Relaxed structures: BaPtTeO6

In BaPtTeO6, every Te atom was replaced by S, Se or W. Each began in the structure of BaPtTeO6, and the atoms and the lattice relaxed within its symmetry.

BaPtTeO6 (P312), relaxed in r2SCAN+D3(BJ) (our DFT code):
{"group": "P312", "cell": {"a": 5.246, "c": 5.796}, "sites": [["Ba", "1c", "1/3", "2/3", 0], ["O", "6l", 0.3234, 0.034, 0.6876], ["Pt", "1f", "2/3", "1/3", 0.5], ["Te", "1b", 0, 0, 0.5]]}

BaPtTeO6 (P312), relaxed in MS1 (VASP):
{"group": "P312", "cell": {"a": 5.281, "c": 5.843}, "sites": [["Ba", "1c", "1/3", "2/3", 0], ["O", "6l", 0.3253, 0.0352, 0.6872], ["Pt", "1f", "2/3", "1/3", 0.5], ["Te", "1b", 0, 0, 0.5]]}

BaPtSO6 (P312), relaxed in PBEsol (our DFT code):
{"group": "P312", "cell": {"a": 4.949, "c": 5.662}, "sites": [["Ba", "1c", "1/3", "2/3", 0], ["O", "6l", 0.2852, 0.0155, 0.6727], ["Pt", "1f", "2/3", "1/3", 0.5], ["S", "1b", 0, 0, 0.5]]}

BaPtSO6 (P312), relaxed in r2SCAN+D3(BJ) (our DFT code):
{"group": "P312", "cell": {"a": 4.943, "c": 5.693}, "sites": [["Ba", "1c", "1/3", "2/3", 0], ["O", "6l", 0.2839, 0.0146, 0.6712], ["Pt", "1f", "2/3", "1/3", 0.5], ["S", "1b", 0, 0, 0.5]]}

BaPtSO6 (P312), relaxed in MS1 (VASP):
{"group": "P312", "cell": {"a": 4.97, "c": 5.726}, "sites": [["Ba", "1c", "1/3", "2/3", 0], ["O", "6l", 0.2842, 0.0155, 0.6708], ["Pt", "1f", "2/3", "1/3", 0.5], ["S", "1b", 0, 0, 0.5]]}

BaPtSeO6 (P312), relaxed in PBEsol (our DFT code):
{"group": "P312", "cell": {"a": 5.089, "c": 5.742}, "sites": [["Ba", "1c", "1/3", "2/3", 0], ["O", "6l", 0.3096, 0.0265, 0.6818], ["Pt", "1f", "2/3", "1/3", 0.5], ["Se", "1b", 0, 0, 0.5]]}

BaPtSeO6 (P312), relaxed in r2SCAN+D3(BJ) (our DFT code):
{"group": "P312", "cell": {"a": 5.077, "c": 5.776}, "sites": [["Ba", "1c", "1/3", "2/3", 0], ["O", "6l", 0.3062, 0.025, 0.6799], ["Pt", "1f", "2/3", "1/3", 0.5], ["Se", "1b", 0, 0, 0.5]]}

BaPtSeO6 (P312), relaxed in MS1 (VASP):
{"group": "P312", "cell": {"a": 5.117, "c": 5.819}, "sites": [["Ba", "1c", "1/3", "2/3", 0], ["O", "6l", 0.3097, 0.0271, 0.6803], ["Pt", "1f", "2/3", "1/3", 0.5], ["Se", "1b", 0, 0, 0.5]]}

BaPtWO6 (P312), relaxed in r2SCAN+D3(BJ) (our DFT code):
{"group": "P312", "cell": {"a": 5.286, "c": 5.665}, "sites": [["Ba", "1c", "1/3", "2/3", 0], ["O", "6l", 0.3208, 0.0422, 0.6904], ["Pt", "1f", "2/3", "1/3", 0.5], ["W", "1b", 0, 0, 0.5]]}

BaPtSeO6 (P312), held on the lattice of BaPtTeO6, relaxed in r2SCAN (our DFT code):
{"group": "P312", "cell": {"a": 5.256, "c": 5.831}, "sites": [["Ba", "1c", "1/3", "2/3", 0], ["O", "6l", 0.3063, 0.0297, 0.6771], ["Pt", "1f", "2/3", "1/3", 0.5], ["Se", "1b", 0, 0, 0.5]]}

BaPtSeO6 (P312), held on the lattice of BaPtTeO6, relaxed in PBEsol (our DFT code):
{"group": "P312", "cell": {"a": 5.258, "c": 5.765}, "sites": [["Ba", "1c", "1/3", "2/3", 0], ["O", "6l", 0.3104, 0.0312, 0.6797], ["Pt", "1f", "2/3", "1/3", 0.5], ["Se", "1b", 0, 0, 0.5]]}

BaPtSeO6 (P312), held on the lattice of BaPtTeO6, relaxed in r2SCAN+D3(BJ) (our DFT code):
{"group": "P312", "cell": {"a": 5.246, "c": 5.796}, "sites": [["Ba", "1c", "1/3", "2/3", 0], ["O", "6l", 0.3063, 0.0295, 0.6781], ["Pt", "1f", "2/3", "1/3", 0.5], ["Se", "1b", 0, 0, 0.5]]}

BaPtSeO6 (P312), held on the lattice of BaPtTeO6, relaxed in MS1 (VASP):
{"group": "P312", "cell": {"a": 5.281, "c": 5.843}, "sites": [["Ba", "1c", "1/3", "2/3", 0], ["O", "6l", 0.3103, 0.0316, 0.6783], ["Pt", "1f", "2/3", "1/3", 0.5], ["Se", "1b", 0, 0, 0.5]]}
